Relaxed surfaces of ScMgHf2N4 (Pmma)

Miller indices refer to the conventional cell with roughly a = 4.5 Å, b = 4.5 Å, c = 9.0 Å. A slab's termination, or an adsorbate's site, needn't be the most stable one. Unless it was free, the lattice is the bulk crystal's, which may come from another functional.

A (100) slab (8 Hf, 4 Mg, 16 N and 4 Sc atoms), relaxed in r2SCAN:
32
Lattice="4.4658 0 0 0 9.033 0 0 0 21.6968" pbc="T T F"
N 0 1.164 7.45
N 2.233 3.321 7.477
N 0 5.592 7.541
Mg 2.233 5.625 7.545
Sc 0 7.845 7.533
N 2.233 7.969 7.537
Hf 2.233 1.124 7.6
Hf 0 3.422 7.612
N 2.233 1.102 9.689
N 0 3.41 9.683
Mg 2.233 3.44 9.737
Hf 0 5.651 9.744
N 0 7.868 9.698
Hf 2.233 7.85 9.747
Sc 0 1.11 9.751
N 2.233 5.673 9.777
Hf 2.233 1.183 11.949
N 2.233 3.36 11.919
Sc 0 7.923 11.946
N 0 1.165 11.999
Hf 0 3.382 11.953
N 0 5.623 12.013
Mg 2.233 5.593 11.96
N 2.233 7.931 12.007
Hf 0 5.611 14.084
Hf 2.233 7.909 14.097
N 2.233 1.064 14.159
Sc 0 1.188 14.163
N 0 3.441 14.156
Mg 2.233 3.408 14.152
N 2.233 5.712 14.219
N 0 7.869 14.247

A (100) slab with H added as an adsorbate (1 H, 16 Hf, 8 Mg, 32 N and 8 Sc atoms), relaxed in r2SCAN with the first 32 atoms held:
65
Lattice="8.9316 0 0 0 9.033 0 0 0 21.6968" pbc="T T F"
N 0 1.164 6.2
N 4.466 1.164 6.2
N 2.233 3.321 6.227
N 6.699 3.321 6.227
Hf 2.233 1.124 6.35
Hf 6.699 1.124 6.35
N 0 5.592 6.291
Mg 2.233 5.625 6.295
N 4.466 5.592 6.291
Mg 6.699 5.625 6.295
Sc 0 7.845 6.283
Sc 4.466 7.845 6.283
N 2.233 7.969 6.287
N 6.699 7.969 6.287
Hf 0 3.422 6.362
Hf 4.466 3.422 6.362
N 2.233 1.102 8.439
N 6.699 1.102 8.439
N 0 3.41 8.433
N 4.466 3.41 8.433
N 0 7.868 8.448
N 4.466 7.868 8.448
Sc 0 1.11 8.501
Sc 4.466 1.11 8.501
Mg 2.233 3.44 8.487
Mg 6.699 3.44 8.487
Hf 0 5.651 8.494
N 2.233 5.673 8.527
Hf 4.466 5.651 8.494
N 6.699 5.673 8.527
Hf 2.233 7.85 8.497
Hf 6.699 7.85 8.497
Hf 2.233 1.127 10.732
Hf 6.699 1.174 10.699
N 2.233 3.343 10.663
N 6.699 3.347 10.668
Hf 0.015 3.387 10.702
Hf 4.451 3.387 10.702
Mg 2.233 5.641 10.729
Mg 6.699 5.593 10.716
Sc 0.037 7.913 10.714
Sc 4.429 7.913 10.714
N 2.233 7.951 10.703
N 0.002 1.16 10.76
N 4.464 1.16 10.76
N 0.003 5.622 10.767
N 4.463 5.622 10.767
N 6.699 7.931 10.76
Hf 0.011 5.61 12.846
Hf 4.455 5.611 12.846
Hf 6.699 7.904 12.846
N 2.233 1.074 12.898
N 6.699 1.059 12.909
Sc 4.467 1.19 12.936
Sc 8.93 1.19 12.936
N 0.002 3.439 12.895
Mg 2.233 3.404 12.902
N 4.464 3.439 12.895
Mg 6.699 3.416 12.901
N 2.233 5.714 12.953
N 6.699 5.71 12.965
N 4.479 7.865 12.976
N 8.919 7.865 12.976
Hf 2.233 7.917 13.157
H 2.231 8.003 15.051

A (100) slab with H added as an adsorbate (1 H, 16 Hf, 8 Mg, 32 N and 8 Sc atoms), relaxed in r2SCAN with the first 32 atoms held:
65
Lattice="8.9316 0 0 0 9.033 0 0 0 21.6968" pbc="T T F"
N 0 1.164 6.2
N 4.466 1.164 6.2
N 2.233 3.321 6.227
N 6.699 3.321 6.227
Hf 2.233 1.124 6.35
Hf 6.699 1.124 6.35
N 0 5.592 6.291
Mg 2.233 5.625 6.295
N 4.466 5.592 6.291
Mg 6.699 5.625 6.295
Sc 0 7.845 6.283
Sc 4.466 7.845 6.283
N 2.233 7.969 6.287
N 6.699 7.969 6.287
Hf 0 3.422 6.362
Hf 4.466 3.422 6.362
N 2.233 1.102 8.439
N 6.699 1.102 8.439
N 0 3.41 8.433
N 4.466 3.41 8.433
N 0 7.868 8.448
N 4.466 7.868 8.448
Sc 0 1.11 8.501
Sc 4.466 1.11 8.501
Mg 2.233 3.44 8.487
Mg 6.699 3.44 8.487
Hf 0 5.651 8.494
N 2.233 5.673 8.527
Hf 4.466 5.651 8.494
N 6.699 5.673 8.527
Hf 2.233 7.85 8.497
Hf 6.699 7.85 8.497
N 0 1.173 10.726
Hf 2.215 1.174 10.723
Hf 6.716 1.174 10.723
N 2.232 3.348 10.669
N 6.7 3.348 10.669
Hf 0 3.366 10.729
Hf 4.466 3.384 10.705
Mg 2.231 5.592 10.715
Mg 6.701 5.592 10.715
Sc 0 7.935 10.701
Sc 4.466 7.917 10.695
N 4.466 1.164 10.752
N 0 5.618 10.764
N 4.466 5.621 10.768
N 2.232 7.931 10.763
N 6.699 7.931 10.763
Hf 0 5.615 12.842
Hf 4.466 5.61 12.841
N 2.251 1.053 12.882
N 6.681 1.053 12.882
Sc 4.466 1.188 12.93
Mg 2.233 3.409 12.931
N 4.466 3.441 12.899
Mg 6.699 3.409 12.931
N 0 3.465 12.875
Hf 2.229 7.912 12.862
Hf 6.703 7.912 12.862
N 2.235 5.714 12.968
N 6.697 5.714 12.968
N 0 7.85 12.959
N 4.466 7.869 12.99
Sc 0 1.202 13.199
H 0 1.199 15.085

A (100) slab with S added as an adsorbate (16 Hf, 8 Mg, 32 N, 1 S and 8 Sc atoms), relaxed in r2SCAN with the first 32 atoms held:
65
Lattice="8.9316 0 0 0 9.033 0 0 0 21.6968" pbc="T T F"
N 0 1.164 6.2
N 4.466 1.164 6.2
N 2.233 3.321 6.227
N 6.699 3.321 6.227
Hf 2.233 1.124 6.35
Hf 6.699 1.124 6.35
N 0 5.592 6.291
Mg 2.233 5.625 6.295
N 4.466 5.592 6.291
Mg 6.699 5.625 6.295
Sc 0 7.845 6.283
Sc 4.466 7.845 6.283
N 2.233 7.969 6.287
N 6.699 7.969 6.287
Hf 0 3.422 6.362
Hf 4.466 3.422 6.362
N 2.233 1.102 8.439
N 6.699 1.102 8.439
N 0 3.41 8.433
N 4.466 3.41 8.433
N 0 7.868 8.448
N 4.466 7.868 8.448
Sc 0 1.11 8.501
Sc 4.466 1.11 8.501
Mg 2.233 3.44 8.487
Mg 6.699 3.44 8.487
Hf 0 5.651 8.494
N 2.233 5.673 8.527
Hf 4.466 5.651 8.494
N 6.699 5.673 8.527
Hf 2.233 7.85 8.497
Hf 6.699 7.85 8.497
Hf 6.709 1.129 10.744
Hf 2.233 1.185 10.703
N 2.224 3.343 10.676
N 6.697 3.319 10.659
Hf 4.475 3.391 10.699
Mg 2.2 5.596 10.741
N 4.429 5.614 10.732
Mg 6.714 5.624 10.705
N 8.923 5.615 10.748
N 2.251 7.941 10.744
Sc 4.505 7.903 10.715
N 6.705 7.944 10.733
Sc 8.903 7.864 10.722
N 0.002 1.184 10.753
N 4.473 1.158 10.763
Hf 8.914 3.446 10.764
Hf 4.506 5.601 12.823
N 6.611 5.668 12.767
Hf 2.234 7.898 12.844
N 0.087 7.961 12.801
N 6.711 1.024 12.924
N 2.24 1.06 12.898
Sc 0.015 1.154 12.934
Sc 4.476 1.173 12.937
Mg 2.237 3.432 12.922
N 4.462 3.426 12.882
Mg 6.684 3.427 12.906
N 8.918 3.47 12.907
N 2.199 5.725 12.988
N 4.492 7.859 12.995
Hf 8.9 5.643 13.138
Hf 6.739 7.844 13.147
S 7.872 6.772 15.182

A (100) slab with S added as an adsorbate (16 Hf, 8 Mg, 32 N, 1 S and 8 Sc atoms), relaxed in r2SCAN with the first 32 atoms held:
65
Lattice="8.9316 0 0 0 9.033 0 0 0 21.6968" pbc="T T F"
N 0 1.164 6.2
N 4.466 1.164 6.2
N 2.233 3.321 6.227
N 6.699 3.321 6.227
Hf 2.233 1.124 6.35
Hf 6.699 1.124 6.35
N 0 5.592 6.291
Mg 2.233 5.625 6.295
N 4.466 5.592 6.291
Mg 6.699 5.625 6.295
Sc 0 7.845 6.283
Sc 4.466 7.845 6.283
N 2.233 7.969 6.287
N 6.699 7.969 6.287
Hf 0 3.422 6.362
Hf 4.466 3.422 6.362
N 2.233 1.102 8.439
N 6.699 1.102 8.439
N 0 3.41 8.433
N 4.466 3.41 8.433
N 0 7.868 8.448
N 4.466 7.868 8.448
Sc 0 1.11 8.501
Sc 4.466 1.11 8.501
Mg 2.233 3.44 8.487
Mg 6.699 3.44 8.487
Hf 0 5.651 8.494
N 2.233 5.673 8.527
Hf 4.466 5.651 8.494
N 6.699 5.673 8.527
Hf 2.233 7.85 8.497
Hf 6.699 7.85 8.497
Hf 6.703 1.134 10.74
Hf 2.214 1.173 10.733
N 2.226 3.34 10.675
Hf 4.476 3.394 10.709
N 6.698 3.354 10.657
Hf 8.905 3.365 10.75
Mg 2.234 5.587 10.723
Mg 6.703 5.648 10.742
Sc 4.505 7.918 10.721
Sc 8.903 7.926 10.719
N 6.707 7.959 10.729
N 4.453 1.168 10.754
N 8.92 1.164 10.757
N 4.475 5.628 10.773
N 8.926 5.6 10.764
N 2.251 7.939 10.755
N 6.628 1.148 12.797
N 0.082 7.794 12.832
Hf 2.234 7.899 12.849
N 2.214 1.051 12.914
Sc 4.472 1.204 12.949
Mg 2.227 3.411 12.921
Mg 6.688 3.406 12.919
N 8.923 3.431 12.899
N 4.464 3.451 12.887
Hf 4.485 5.623 12.857
Hf 8.928 5.626 12.855
N 2.244 5.705 12.969
N 6.705 5.738 12.994
N 4.485 7.877 13.009
Sc 8.857 1.14 13.206
Hf 6.729 7.958 13.204
S 7.703 8.874 15.239

A (100) slab with S added as an adsorbate (16 Hf, 8 Mg, 32 N, 1 S and 8 Sc atoms), relaxed in r2SCAN with the first 32 atoms held:
65
Lattice="8.9316 0 0 0 9.033 0 0 0 21.6968" pbc="T T F"
N 0 1.164 6.2
N 4.466 1.164 6.2
N 2.233 3.321 6.227
N 6.699 3.321 6.227
Hf 2.233 1.124 6.35
Hf 6.699 1.124 6.35
N 0 5.592 6.291
Mg 2.233 5.625 6.295
N 4.466 5.592 6.291
Mg 6.699 5.625 6.295
Sc 0 7.845 6.283
Sc 4.466 7.845 6.283
N 2.233 7.969 6.287
N 6.699 7.969 6.287
Hf 0 3.422 6.362
Hf 4.466 3.422 6.362
N 2.233 1.102 8.439
N 6.699 1.102 8.439
N 0 3.41 8.433
N 4.466 3.41 8.433
N 0 7.868 8.448
N 4.466 7.868 8.448
Sc 0 1.11 8.501
Sc 4.466 1.11 8.501
Mg 2.233 3.44 8.487
Mg 6.699 3.44 8.487
Hf 0 5.651 8.494
N 2.233 5.673 8.527
Hf 4.466 5.651 8.494
N 6.699 5.673 8.527
Hf 2.233 7.85 8.497
Hf 6.699 7.85 8.497
Hf 2.233 1.175 10.715
N 2.233 3.341 10.669
N 6.699 3.336 10.659
Hf 4.486 3.39 10.721
Hf 8.912 3.39 10.721
Mg 2.233 5.593 10.732
Mg 6.699 5.658 10.745
Sc 4.516 7.91 10.735
Sc 8.882 7.91 10.738
N 6.699 7.965 10.65
Hf 6.699 1.117 10.756
N 4.47 1.163 10.772
N 8.928 1.163 10.772
N 4.473 5.62 10.769
N 8.924 5.62 10.77
N 2.233 7.937 10.757
N 2.233 1.056 12.906
N 6.699 1.098 12.875
N 0.001 3.44 12.884
Mg 2.233 3.429 12.918
N 4.465 3.44 12.884
Mg 6.699 3.403 12.928
Hf 4.497 5.622 12.868
Hf 8.9 5.622 12.868
N 6.699 5.701 12.943
N 0.032 7.861 12.947
Hf 2.233 7.893 12.86
N 4.433 7.86 12.943
Sc 4.475 1.182 12.978
Sc 8.924 1.184 12.977
N 2.233 5.71 12.966
Hf 6.698 7.933 13.382
S 6.682 8.082 15.654

A (100) slab (16 Hf, 8 Mg, 32 N and 8 Sc atoms), relaxed in r2SCAN with the first 32 atoms held:
64
Lattice="8.9316 0 0 0 9.033 0 0 0 21.6968" pbc="T T F"
N 0 1.164 6.2
N 4.466 1.164 6.2
N 2.233 3.321 6.227
N 6.699 3.321 6.227
Hf 2.233 1.124 6.35
Hf 6.699 1.124 6.35
N 0 5.592 6.291
Mg 2.233 5.625 6.295
N 4.466 5.592 6.291
Mg 6.699 5.625 6.295
Sc 0 7.845 6.283
Sc 4.466 7.845 6.283
N 2.233 7.969 6.287
N 6.699 7.969 6.287
Hf 0 3.422 6.362
Hf 4.466 3.422 6.362
N 2.233 1.102 8.439
N 6.699 1.102 8.439
N 0 3.41 8.433
N 4.466 3.41 8.433
N 0 7.868 8.448
N 4.466 7.868 8.448
Sc 0 1.11 8.501
Sc 4.466 1.11 8.501
Mg 2.233 3.44 8.487
Mg 6.699 3.44 8.487
Hf 0 5.651 8.494
N 2.233 5.673 8.527
Hf 4.466 5.651 8.494
N 6.699 5.673 8.527
Hf 2.233 7.85 8.497
Hf 6.699 7.85 8.497
N 0 1.159 10.748
Hf 2.233 1.173 10.694
N 4.466 1.158 10.748
Hf 6.699 1.174 10.694
Hf 0 3.381 10.692
N 2.233 3.356 10.669
Hf 4.466 3.381 10.692
N 6.699 3.356 10.669
Mg 2.233 5.59 10.708
Mg 6.699 5.59 10.707
Sc 0 7.915 10.695
Sc 4.466 7.915 10.693
N 0 5.621 10.764
N 4.465 5.621 10.764
N 2.233 7.923 10.759
N 6.699 7.922 10.759
Hf 0 5.602 12.833
Hf 4.465 5.601 12.833
Hf 2.233 7.905 12.847
Hf 6.698 7.905 12.848
N 2.233 1.062 12.909
N 6.699 1.062 12.909
Sc 0 1.188 12.912
Sc 4.467 1.187 12.913
N 0 3.435 12.904
Mg 2.233 3.403 12.899
N 4.466 3.435 12.905
Mg 6.699 3.403 12.899
N 2.233 5.71 12.971
N 6.699 5.71 12.971
N -0.001 7.866 12.997
N 4.465 7.865 12.993

A (001) slab (4 Hf, 2 Mg, 8 N and 2 Sc atoms), relaxed in r2SCAN:
16
Lattice="4.4658 0 0 0 4.4645 0 0 0 21.8468" pbc="T T F"
N 2.233 3.348 7.512
N 0 1.116 7.571
Sc 0 3.348 7.643
Hf 2.233 1.116 7.656
N 2.233 1.116 9.746
Hf 0 1.116 9.843
N 0 3.348 9.8
Mg 2.233 3.348 9.815
N 0 1.116 12.047
Mg 2.233 1.116 12.031
Hf 0 3.348 12.004
N 2.233 3.348 12.1
Sc 0 1.116 14.204
Hf 2.233 3.348 14.191
N 2.233 1.116 14.335
N 0 3.348 14.275

A (001) slab with H added as an adsorbate (1 H, 8 Hf, 4 Mg, 16 N and 4 Sc atoms), relaxed in r2SCAN with the first 16 atoms held:
33
Lattice="4.4658 4.4645 0 -4.4658 4.4645 0 0 0 21.8468" pbc="T T F"
N 0 1.116 6.321
N -2.233 3.348 6.262
N 2.233 3.348 6.262
N 0 5.581 6.321
Sc 0 3.348 6.393
Hf -2.233 5.581 6.406
Hf 2.233 5.581 6.406
Sc 0 7.813 6.393
N 0 3.348 8.55
N -2.233 5.581 8.496
N 2.233 5.581 8.496
N 0 7.813 8.55
Hf 0 1.116 8.593
Mg -2.233 3.348 8.565
Mg 2.233 3.348 8.565
Hf 0 5.581 8.593
N 0 1.116 10.793
Hf 0.077 3.348 10.764
N 2.233 3.348 10.806
Mg -2.233 5.586 10.824
N 0 5.58 10.792
Mg 2.233 5.574 10.824
Hf -0.077 7.813 10.763
N -2.233 3.348 10.863
Hf -2.233 3.348 12.922
Sc 0 1.115 12.982
N -0.001 3.348 12.99
Sc 0 5.58 12.982
N 0.002 7.812 12.99
N -2.233 5.565 13.066
N 2.233 5.595 13.066
Hf 2.233 3.348 13.248
H 2.237 3.348 15.132

A (001) slab with S added as an adsorbate (8 Hf, 4 Mg, 16 N, 1 S and 4 Sc atoms), relaxed in r2SCAN with the first 16 atoms held:
33
Lattice="4.4658 4.4645 0 -4.4658 4.4645 0 0 0 21.8468" pbc="T T F"
N 0 1.116 6.321
N -2.233 3.348 6.262
N 2.233 3.348 6.262
N 0 5.581 6.321
Sc 0 3.348 6.393
Hf -2.233 5.581 6.406
Hf 2.233 5.581 6.406
Sc 0 7.813 6.393
N 0 3.348 8.55
N -2.233 5.581 8.496
N 2.233 5.581 8.496
N 0 7.813 8.55
Hf 0 1.116 8.593
Mg -2.233 3.348 8.565
Mg 2.233 3.348 8.565
Hf 0 5.581 8.593
N -0.016 5.586 10.741
N -0.02 1.128 10.769
N -2.208 3.321 10.836
Hf 0.062 3.382 10.809
N 2.224 3.355 10.847
Mg -2.236 5.575 10.836
Hf -0.096 7.784 10.787
Mg 2.21 5.578 10.881
Hf -2.246 3.362 12.91
N -2.284 5.506 12.946
N 0.077 7.859 12.862
Sc 0.027 1.113 13.022
N 0.005 3.376 13.017
N 2.215 5.595 13.135
Hf 2.227 3.396 13.29
Sc -0.11 5.681 13.378
S -1.283 7.055 15.329

A (001) slab with S added as an adsorbate (8 Hf, 4 Mg, 16 N, 1 S and 4 Sc atoms), relaxed in r2SCAN with the first 16 atoms held:
33
Lattice="4.4658 4.4645 0 -4.4658 4.4645 0 0 0 21.8468" pbc="T T F"
N 0 1.116 6.321
N -2.233 3.348 6.262
N 2.233 3.348 6.262
N 0 5.581 6.321
Sc 0 3.348 6.393
Hf -2.233 5.581 6.406
Hf 2.233 5.581 6.406
Sc 0 7.813 6.393
N 0 3.348 8.55
N -2.233 5.581 8.496
N 2.233 5.581 8.496
N 0 7.813 8.55
Hf 0 1.116 8.593
Mg -2.233 3.348 8.565
Mg 2.233 3.348 8.565
Hf 0 5.581 8.593
N 2.233 3.348 10.748
N -0.001 1.116 10.777
N -2.231 3.348 10.84
Hf 0.105 3.348 10.793
N -0.001 5.58 10.777
Hf -0.108 7.813 10.792
Mg -2.234 5.578 10.856
Mg 2.232 5.583 10.856
Hf -2.234 3.348 12.912
N 0.029 7.813 12.946
N -0.026 3.348 12.955
N -2.235 5.537 13.033
N 2.231 5.624 13.033
Sc -0.001 1.115 13.073
Sc -0.001 5.582 13.073
Hf 2.235 3.348 13.413
S 2.291 3.348 15.669

A (001) slab (8 Hf, 4 Mg, 16 N and 4 Sc atoms), relaxed in r2SCAN with the first 16 atoms held:
32
Lattice="4.4658 4.4645 0 -4.4658 4.4645 0 0 0 21.8468" pbc="T T F"
N 0 1.116 6.321
N -2.233 3.348 6.262
N 2.233 3.348 6.262
N 0 5.581 6.321
Sc 0 3.348 6.393
Hf -2.233 5.581 6.406
Hf 2.233 5.581 6.406
Sc 0 7.813 6.393
N 0 3.348 8.55
N -2.233 5.581 8.496
N 2.233 5.581 8.496
N 0 7.813 8.55
Hf 0 1.116 8.593
Mg -2.233 3.348 8.565
Mg 2.233 3.348 8.565
Hf 0 5.581 8.593
N 0 1.117 10.795
N -2.233 3.349 10.848
Hf 0 3.349 10.76
N 2.233 3.349 10.848
Mg -2.233 5.581 10.783
N 0 5.581 10.796
Mg 2.233 5.581 10.783
Hf 0 7.813 10.76
Hf -2.233 3.349 12.94
Hf 2.233 3.349 12.94
Sc 0 1.117 12.959
N 0 3.349 13.022
Sc 0 5.581 12.959
N 0 7.814 13.022
N -2.233 5.581 13.087
N 2.233 5.581 13.087
